Relaxed surfaces of CuTaO3 (R-3)

Miller indices refer to the conventional cell with roughly a = 5.3 Å, c = 14.4 Å. A slab's termination, or an adsorbate's site, needn't be the most stable one. Unless it was free, the lattice is the bulk crystal's, which may come from another functional.

A (0001) slab (6 Cu, 18 O and 6 Ta atoms), relaxed in r2SCAN+U:
30
Lattice="5.2861 0 0 -2.6431 4.5779 0 0 0 28.267" pbc="T T F"
Cu 0 0 7.871
O 3.32 0.043 8.197
O 1.02 1.681 8.197
O 3.589 2.854 8.197
Ta 0 3.052 9.082
Ta 2.643 1.526 9.461
O -0.948 1.735 10.371
O 1.615 2.889 10.371
O -0.666 4.532 10.371
Cu 0 0 11.1
Cu 0 3.052 12.31
O 3.679 0.154 13.044
O 0.937 1.315 13.044
O 3.313 3.109 13.044
Ta 2.643 1.526 13.915
Ta 0 0 14.352
O 1.706 0.211 15.223
O 4.251 1.372 15.223
O 1.973 2.995 15.223
Cu 0 3.052 15.957
Cu 2.643 1.526 17.167
O 0.666 1.572 17.896
O -1.615 3.215 17.896
O 0.948 4.369 17.896
Ta 0 0 18.806
Ta 0 3.052 19.185
O -0.677 1.483 20.07
O 1.697 3.25 20.07
O -1.02 4.423 20.07
Cu 2.643 1.526 20.396

A (11-23) slab (20 Cu, 60 O and 20 Ta atoms), relaxed in r2SCAN+U with the first 36 atoms held:
100
Lattice="9.1558 0 0 -3.0519 11.0522 0 0 0 26.5057" pbc="T T F"
Cu 0 3.449 11.522
Cu -1.526 8.975 11.522
Cu 6.104 2.402 12.092
Cu 4.578 7.928 12.092
O 6.259 4.869 12.581
O 4.733 10.395 12.581
O 2.842 4.915 12.665
O 1.316 10.441 12.665
Ta 3.052 0.983 12.865
O 0.055 5.043 12.9
Ta 1.526 6.509 12.865
O -1.471 10.569 12.9
O 1.471 2.072 13.035
O -0.055 7.598 13.035
Ta 0 0.606 13.07
Ta -1.526 6.132 13.07
O 7.84 2.201 13.271
O 6.314 7.727 13.271
O 4.423 2.246 13.354
O 2.897 7.772 13.354
Cu 4.578 4.713 13.843
Cu 3.052 10.239 13.843
Cu 1.526 3.666 14.413
Cu 0 9.192 14.413
O 3.207 0.607 14.902
O 1.681 6.133 14.902
O 8.946 0.653 14.986
O 7.42 6.179 14.986
O 6.159 0.781 15.221
Ta 7.63 2.247 15.186
O 4.633 6.307 15.221
Ta 6.104 7.773 15.186
Ta 4.578 1.87 15.392
O 6.049 3.336 15.356
Ta 3.052 7.396 15.392
O 4.523 8.863 15.356
O 2.578 3.303 6.986
Cu 4.409 3.126 7.182
O 1.246 8.351 7.321
O 6.263 2.776 7.514
Cu 3.071 8.04 7.548
O 4.93 8.054 7.645
O -1.527 10.239 7.661
Cu 0.823 0.927 7.957
O -0.095 5.054 8.038
Cu 5.431 1.187 8.14
O 0.007 2.575 8.243
Ta 1.522 3.985 8.303
Ta 0.093 9.295 8.326
Ta 7.594 3.735 8.445
Ta 6.174 9.01 8.507
O -1.349 7.943 8.6
O 6.416 5.303 8.684
O 5.081 10.72 8.664
O 1.273 10.832 8.72
O 2.712 5.411 8.804
Cu -0.063 6.625 9.677
O 1.746 3.559 10.209
O 7.428 3.629 10.309
O 0.259 9.167 10.287
O 5.896 9.087 10.403
Ta 6.051 5.29 10.533
Ta 4.636 10.778 10.514
O 6.135 0.897 10.623
O 4.632 3.885 10.575
O 3.142 9.432 10.633
Ta 3.056 4.959 10.678
O 4.518 6.405 10.741
Ta 1.592 10.539 10.727
O 3.343 1.009 11.032
O 1.589 6.444 10.983
O -0.191 1.024 11.124
O -1.681 6.516 11.095
O 3.25 3.561 15.632
Cu 1.488 0.088 15.74
O -0.245 3.593 15.807
O 1.671 8.968 15.785
Cu -0.016 5.763 15.932
O -1.687 9.055 15.878
O 7.939 1.771 17.223
O 6.363 7.283 17.204
O 4.146 1.884 17.289
O 2.823 7.29 17.322
Ta 3.032 3.545 17.493
O 1.414 4.592 17.53
Ta 1.616 8.797 17.641
Cu 6.861 0.32 17.747
Ta -0.037 3.233 17.75
Cu 5.062 6.079 17.783
Ta -1.475 8.565 17.807
O 0.02 9.982 17.823
Cu 2.311 0.572 18.029
O 0.124 7.547 18.152
O 1.606 2.267 18.302
O 4.315 4.483 18.466
O 2.962 9.829 18.485
Cu 6.188 4.18 18.735
Cu 4.813 9.481 18.864
O 8.015 3.988 18.959
O -2.517 9.225 19.144

A (01-15) slab (10 Cu, 30 O and 10 Ta atoms), relaxed in r2SCAN+U with the first 18 atoms held:
50
Lattice="5.2861 0 0 2.6431 9.0425 0 0 0 27.1607" pbc="T T F"
O 5.957 3.413 11.403
Ta 5.286 5.354 11.714
O 4.252 6.98 11.717
O 6.99 6.001 12.34
O 3.582 1.902 12.364
O 1.034 0.922 12.987
Ta 5.286 2.548 12.99
O 4.616 4.49 13.301
Cu 2.643 8.149 13.264
Cu 2.643 4.934 13.896
O 5.957 8.592 13.86
Ta 2.643 1.491 14.171
O 1.609 3.118 14.174
O 4.347 2.138 14.797
O 3.582 7.081 14.821
O 6.32 6.102 15.444
Ta 5.286 7.728 15.447
O 1.973 0.627 15.758
O 0.973 0.32 7.179
O 6.141 8.476 7.71
O 1.964 2.95 7.804
Ta 2.392 1.216 8.154
Cu 5.328 6.843 8.569
Ta 7.774 8.821 8.611
O 4.243 1.555 8.85
O 3.32 7.034 8.816
Cu 1.332 3.464 9.519
O 1.501 0.642 9.686
Cu 3.964 3.193 9.684
O 6.28 5.669 9.912
O 3.718 4.835 10.508
O 7.179 8.306 10.514
Ta 2.65 6.509 10.593
Cu 2.847 0.25 11.242
Cu 5.083 3.79 15.919
O 3.394 4.777 16.647
Ta 2.636 6.573 16.568
O 6.854 8.247 16.652
O 4.292 7.413 17.249
Cu 3.965 0.847 17.477
O 1.142 3.397 17.474
Cu 1.311 0.576 17.642
O 3.687 2.485 18.311
O 1.966 6.048 18.345
Ta 2.798 4.261 18.55
Cu 5.244 6.239 18.592
Ta 5.537 2.824 19.007
O 0.679 1.09 19.356
O 4.431 4.606 19.451
O 1.67 3.72 19.982

A (01-15) slab (16 Cu, 48 O and 16 Ta atoms), relaxed in r2SCAN+U with the first 18 atoms held:
80
Lattice="5.2861 0 0 2.6431 9.0425 0 0 0 34.5315" pbc="T T F"
O 6.32 6.102 15.444
Ta 5.286 7.728 15.447
Cu 5.286 4.286 15.721
O 1.973 0.627 15.758
O 3.314 4.73 16.317
Cu 5.286 1.071 16.353
Ta 2.643 6.671 16.628
O 6.895 8.298 16.631
O 6.225 3.219 17.278
O 4.347 7.318 17.254
O 3.677 2.239 17.901
Ta 2.643 3.865 17.904
Cu 2.643 0.423 18.178
O 1.973 5.807 18.215
O 0.67 0.867 18.774
Cu 5.286 6.251 18.81
Ta 5.286 2.808 19.085
O 4.252 4.435 19.087
O 0.698 0.387 7.218
O 5.871 8.558 7.747
O 1.714 3.017 7.783
Ta 2.123 1.29 8.185
Cu 5.059 6.929 8.612
Ta 7.504 8.904 8.657
O 3.961 1.625 8.91
O 3.056 7.109 8.861
Cu 1.093 3.573 9.48
O 1.217 0.734 9.719
Cu 3.705 3.254 9.767
O 6.013 5.746 9.954
O 3.464 4.906 10.584
Ta 2.374 6.579 10.63
O 6.903 8.368 10.556
Cu 2.452 0.051 11.294
O 5.761 3.499 11.369
Ta 5.027 5.429 11.775
O 3.995 7.077 11.768
O 3.59 1.811 12.374
O 6.745 6.084 12.381
O 1.038 0.927 12.913
Ta 5.251 2.532 12.948
O 4.491 4.476 13.329
Cu 2.639 8.189 13.326
Cu 2.501 4.961 13.893
O 5.967 8.589 13.877
O 1.576 3.105 14.135
Ta 2.641 1.494 14.153
O 4.334 2.149 14.782
O 3.583 7.075 14.824
O 1.704 3.461 19.708
O 6.238 8.388 19.75
Ta 0.002 0 20.378
O 3.71 7.431 20.397
Cu 2.785 5.575 20.638
O 4.606 1.947 20.655
Cu 2.647 2.348 21.205
O 6.082 6.06 21.203
O 1.605 0.567 21.619
Ta 5.321 8.005 21.584
O 3.828 4.453 22.15
O 6.982 8.725 22.157
O 1.291 3.46 22.763
Ta 5.546 5.108 22.757
Cu 5.477 1.443 23.237
O 4.811 7.038 23.163
Ta 2.912 3.957 23.902
O 1.822 5.63 23.948
O 3.669 2.168 23.976
O 4.559 4.79 24.578
O 1.426 0.76 24.813
Cu 6.868 7.282 24.764
Cu 4.193 6.963 25.051
O 6.611 8.912 25.621
O 2.23 3.427 25.671
Ta 3.068 1.633 25.875
Cu 5.513 3.607 25.919
Ta 0.52 0.204 26.347
O 3.572 7.519 26.748
O 4.701 1.978 26.785
O 1.945 1.106 27.313

A (11-23) slab (10 Cu, 30 O and 10 Ta atoms), relaxed in r2SCAN+U with the first 19 atoms held:
50
Lattice="5.7329 0 0 2.4371 8.8255 0 0 0 26.0169" pbc="T T F"
Cu 1.746 1.101 11.604
O 5.142 1.907 12.092
O 6.626 7.451 12.176
O 5.761 4.799 12.411
Ta 4.739 6.607 12.376
O 3.268 5.373 12.547
Ta 4.29 3.565 12.582
O 2.403 2.72 12.782
O 3.886 8.265 12.866
Cu 4.845 0.245 13.354
Cu 1.746 5.85 13.925
O 5.142 6.656 14.413
O 4.189 3.375 14.497
O 3.324 0.722 14.733
Ta 2.302 2.531 14.698
O 0.831 1.297 14.868
Ta 4.29 8.314 14.903
O 2.403 7.47 15.103
O 1.449 4.188 15.187
O 2.93 6.764 6.889
O 1.669 1.444 7.135
O 6.084 4.649 7.133
Cu 3.658 8.469 7.066
Cu 4.256 4.624 7.536
Ta 7.368 5.971 7.877
Ta 1.055 2.887 7.993
O 2.543 4.136 8.1
O 4.875 2.304 8.174
O 6.202 7.445 8.254
O 1.858 6.085 9.817
O 0.932 2.673 9.905
Ta 4.718 1.895 10.009
O 5.611 0.113 10.1
O 3.18 0.724 10.199
Ta 6.551 7.745 10.166
O 4.753 6.876 10.555
O 3.822 3.493 10.668
Cu 1.722 4.349 10.882
Cu 5.103 4.883 15.162
O 2.781 2.732 16.774
O 4.196 7.971 16.863
O 6.575 6.112 17.035
Ta 2.348 7.363 16.982
Cu 3.715 1.127 17.064
Ta 1.744 4.267 17.172
Cu 4.851 5.706 17.464
O 3.052 5.587 17.835
O 5.016 0.029 17.897
Cu 5.747 1.77 18.172
O 6.376 3.496 18.39

A (2-1-19) slab (16 Cu, 48 O and 16 Ta atoms), relaxed in r2SCAN+U:
80
Lattice="9.1558 0 0 -1.526 9.2964 0 0 0 27.6808" pbc="T T F"
O 4.635 0.045 7.666
O 5.97 8.311 8.027
Cu 7.805 8.12 8.181
O 0.504 8.001 8.281
Ta 6.186 0.014 8.787
O 2.931 1.863 8.823
O 6.413 1.913 8.88
Ta 1.661 9.198 8.999
O 0.02 2.177 9.148
Cu 4.655 2.862 9.179
O 3.235 8.698 10.064
Ta 1.573 2.267 10.206
O 1.758 4.213 10.294
O 7.538 4.192 10.273
O 4.566 4.464 10.409
O 7.394 0.216 10.519
O 1.911 0.312 10.512
Ta 7.703 2.128 10.487
Cu 0.059 5.306 10.467
Cu -1.411 8.601 10.749
Ta 6.131 4.623 11.513
Cu 4.576 7.807 11.58
O 0.097 2.196 11.672
O 2.913 6.477 11.68
O 6.311 6.548 11.691
O 2.872 2.519 11.833
O 6.311 2.589 11.795
Ta 3.058 4.455 11.84
O -0.062 6.827 11.809
Cu 4.631 1.642 12.352
Ta 1.531 6.913 12.927
Cu 1.566 0.744 13.024
O 4.646 4.54 12.96
O 7.429 4.745 13.148
O 7.477 8.722 13.08
O 1.745 8.808 13.143
O 1.669 4.831 13.161
Cu -0.018 3.527 13.263
Ta 7.611 6.65 13.299
O 4.524 9.038 13.312
Cu 6.122 2.957 14.418
O 0.054 6.742 14.369
Ta 6.123 9.13 14.382
O 4.435 1.653 14.52
O 7.831 1.739 14.533
O 2.833 6.972 14.538
O 6.257 7.058 14.601
O 1.458 1.944 14.721
Cu 4.538 5.74 14.657
Ta 3.047 8.868 14.754
Cu 1.473 4.842 15.328
Ta 3.046 2.029 15.841
O 3.231 3.964 15.848
O -0.207 3.894 15.885
O 4.64 8.954 15.872
O 3.191 0.007 16.001
O 6.007 4.288 16.009
O 7.422 9.232 15.99
Cu 0.002 7.974 16.101
Ta -0.027 1.861 16.168
Cu 5.989 7.179 16.931
Cu 6.045 1.178 17.214
Ta 7.557 4.356 17.194
O 4.193 6.172 17.169
O 7.866 6.268 17.162
O 1.538 2.02 17.271
O 4.346 2.271 17.387
O 7.722 2.291 17.408
Ta 4.53 4.217 17.475
O 1.343 7.083 17.617
Cu 1.449 3.622 18.502
O 6.083 4.307 18.532
Ta 2.917 6.582 18.682
O -0.309 4.571 18.801
O 3.173 4.621 18.858
Ta -0.082 6.47 18.894
O 4.074 7.779 19.4
Cu 5.928 7.661 19.5
O 7.764 7.469 19.654
O 1.469 6.439 20.015

A (2-1-19) slab (24 Cu, 72 O and 24 Ta atoms), relaxed in r2SCAN+U:
120
Lattice="9.1558 0 0 -1.526 9.2964 0 0 0 33.1999" pbc="T T F"
O 4.651 0.02 7.682
O 5.99 8.3 8.037
Cu -1.33 8.104 8.198
O 0.524 7.98 8.309
Ta 6.208 0.006 8.796
O 2.954 1.848 8.828
O 6.434 1.905 8.875
Ta 1.68 9.185 9.017
O 0.049 2.178 9.143
Cu 4.677 2.851 9.198
O 3.258 8.702 10.088
Ta 1.598 2.268 10.207
O 1.785 4.207 10.321
O 7.558 4.191 10.265
O 4.581 4.455 10.426
O 7.418 0.219 10.518
O 1.926 0.309 10.526
Ta 7.731 2.129 10.481
Cu 0.083 5.297 10.475
Cu -1.397 8.603 10.751
Ta 6.154 4.617 11.508
Cu 4.595 7.762 11.566
O 0.12 2.201 11.668
O 2.939 6.455 11.711
O 6.33 6.542 11.682
O 2.918 2.495 11.828
O 6.338 2.584 11.793
O -0.031 6.798 11.83
Ta 3.08 4.43 11.881
Cu 4.665 1.534 12.246
Cu 1.58 0.691 12.968
O 4.681 4.516 12.98
Ta 1.55 6.867 12.959
O 7.446 4.744 13.148
O 7.482 8.714 13.056
O 1.758 8.775 13.14
O 1.702 4.809 13.199
Cu 0.031 3.558 13.259
Ta 7.624 6.653 13.302
O 4.512 9.044 13.268
Cu 6.129 2.976 14.315
Ta 6.105 9.133 14.347
O 0.052 6.752 14.396
O 4.442 1.652 14.478
O 7.84 1.744 14.49
O 1.478 1.964 14.639
Cu 4.598 5.775 14.647
O 2.847 6.969 14.583
O 6.259 7.068 14.585
Ta 3.055 8.878 14.743
Ta 3.049 2.078 15.746
Cu 1.527 5.181 15.71
O -0.148 3.917 15.829
O 4.65 8.994 15.823
O 3.267 3.991 15.854
O 7.422 9.245 15.946
O 3.208 0.022 16.014
O 6.054 4.234 16.002
Ta -0.002 1.864 16.089
Cu 0.001 8.042 16.073
Ta 7.632 4.341 17.111
Cu 6.103 7.459 17.126
O 1.575 1.971 17.198
O 4.422 6.183 17.186
O 4.362 2.214 17.346
O 7.837 6.256 17.254
O 7.778 2.287 17.371
O 1.454 6.507 17.377
Cu 6.103 1.024 17.49
Ta 4.58 4.126 17.454
Ta 3.049 6.623 18.457
Cu 3.032 0.429 18.553
O 6.152 4.24 18.561
O -0.155 8.433 18.615
O 3.257 8.532 18.617
O -0.21 4.461 18.71
O 3.188 4.553 18.722
O 6.052 8.749 18.804
Cu 1.501 3.229 18.884
Ta -0.001 6.368 18.853
Cu 7.599 2.647 19.941
O 1.592 6.457 19.932
Ta 7.636 8.848 19.898
O 5.928 1.396 20.001
O 0.184 1.46 20.052
O 4.346 6.726 20.06
O 7.777 6.787 20.144
O 2.949 1.688 20.22
Cu 6.05 5.514 20.232
Ta 4.554 8.634 20.241
Cu 2.965 4.671 20.954
Ta 4.549 1.775 21.319
O 1.292 3.621 21.406
O 4.712 3.709 21.371
O 6.135 8.703 21.37
O 7.51 4.003 21.532
O -0.226 8.959 21.517
O 3.165 9.046 21.489
Cu 1.509 7.739 21.634
Ta 1.476 1.588 21.692
Cu 7.501 6.898 22.449
Cu 7.547 0.908 22.725
Ta -0.101 4.076 22.719
O 5.703 5.896 22.674
O 0.212 5.986 22.682
O 3.048 1.75 22.774
O 0.072 2.013 22.935
O 5.845 1.998 22.879
Ta 6.032 3.937 22.993
O 2.846 6.8 23.112
Cu 2.953 3.353 24.002
O 7.581 4.026 24.057
Ta 4.424 6.316 24.182
O 1.196 4.299 24.325
O 4.676 4.356 24.372
Ta 1.422 6.198 24.404
O 5.58 7.521 24.891
Cu 7.434 7.398 25.002
O 0.114 7.201 25.163
O 2.979 6.185 25.518

A (2-1-16) slab (12 Cu, 36 O and 12 Ta atoms), relaxed in r2SCAN+U:
60
Lattice="7.798 0 0 -3.5833 8.4255 0 0 0 26.8413" pbc="T T F"
O -1.5 4.346 7.665
O 6.444 1.3 7.821
Cu 3.379 7.953 7.928
O 3.98 6.195 8.01
Ta -1.11 2.828 8.766
Ta 5.391 5.537 8.939
O -0.699 6.529 9.137
O 0.674 3.343 9.222
O 1.958 0.88 9.507
Cu 0.884 5.333 9.639
O 5.376 3.834 9.926
O 7.022 1.658 10.495
O -2.802 6.761 10.506
Cu 3.35 8.005 10.535
Ta -1.107 7.843 10.561
Ta 1.088 2.1 10.832
O 2.899 3.029 11.042
O 0.707 8.368 11.066
Cu 4.772 2.038 11.187
O 2.039 5.898 11.214
O 1.579 0.614 11.994
O 0.693 3.474 12.19
O -0.693 6.53 12.178
Ta 2.554 4.392 12.329
Cu -1.09 4.515 12.339
Ta 1.067 7.106 12.646
O 2.917 8.053 12.819
O 4.341 4.888 12.876
Cu 4.761 6.951 12.98
O 5.557 2.424 13.116
O 1.61 5.599 13.725
Cu 2.405 1.071 13.861
O 2.826 3.135 13.965
O 0.666 8.395 14.023
Ta 6.099 0.917 14.195
Cu 0.459 3.507 14.503
Ta 4.613 3.631 14.512
O 0.062 1.492 14.663
O -1.324 4.549 14.651
O -2.211 7.409 14.847
O 5.128 2.125 15.627
Cu 2.395 5.985 15.655
O 4.267 4.994 15.8
O 2.876 8.08 15.776
Ta -1.719 5.923 16.009
Cu 3.816 0.018 16.307
Ta 0.475 0.18 16.281
O 2.17 1.261 16.336
O 0.145 6.365 16.346
O 1.79 4.188 16.915
Cu 6.283 2.69 17.202
O -2.589 7.143 17.334
O -1.306 4.68 17.62
O 0.068 1.493 17.704
Ta 1.776 2.486 17.902
Ta 0.478 5.195 18.076
O 3.186 1.827 18.831
Cu 3.788 0.07 18.913
O 0.722 6.722 19.021
O 0.869 3.677 19.176

A (2-1-13) slab (10 Cu, 30 O and 10 Ta atoms), relaxed in r2SCAN+U with the first 20 atoms held:
50
Lattice="5.7329 0 0 2.4371 8.8255 0 0 0 27.0429" pbc="T T F"
Ta 1.443 1.185 11.303
O 3.33 0.824 12.092
Cu 6.62 4.504 12.076
O 4.902 6.344 12.176
O 3.027 8.605 12.31
O 4.284 3.623 12.411
O 2.409 5.885 12.546
O 1.544 2.579 12.63
Cu 6.424 7.725 12.646
Ta 3.431 2.219 13.419
Ta 3.88 5.261 13.624
O 5.767 4.9 14.413
Cu 3.325 8.58 14.397
O 4.902 1.595 14.497
O 3.027 3.856 14.632
O 6.721 7.7 14.733
O 2.409 1.135 14.867
Cu 6.424 2.975 14.967
O 3.981 6.655 14.951
Ta 5.868 6.295 15.74
Cu 5.299 0.024 7.579
O 6.024 1.723 7.568
O 7.092 7.111 7.601
O 1.987 4.223 7.779
Ta 1.057 2.87 8.742
Ta 1.638 5.841 8.856
O 6.064 4.552 9.631
O 3.403 5.618 9.673
O 2.503 2.215 9.8
Cu 4.311 0.329 10
O 4.326 8.388 10.15
O 5.704 1.906 10.293
Cu 4.103 3.672 10.317
O 7.295 7.199 10.35
Ta 3.435 6.998 11.074
Ta 3.876 0.482 15.969
O 5.749 0.28 16.693
Cu 3.209 3.808 16.726
O 1.607 5.573 16.75
O 5.422 7.918 16.893
Cu 3 7.15 17.043
O 4.808 5.265 17.243
O 3.908 1.862 17.37
O 1.247 2.928 17.412
Ta 5.673 1.639 18.187
Ta 6.255 4.61 18.301
O 5.325 3.256 19.264
O 0.219 0.368 19.442
O 7.02 5.757 19.475
Cu 7.745 7.455 19.464
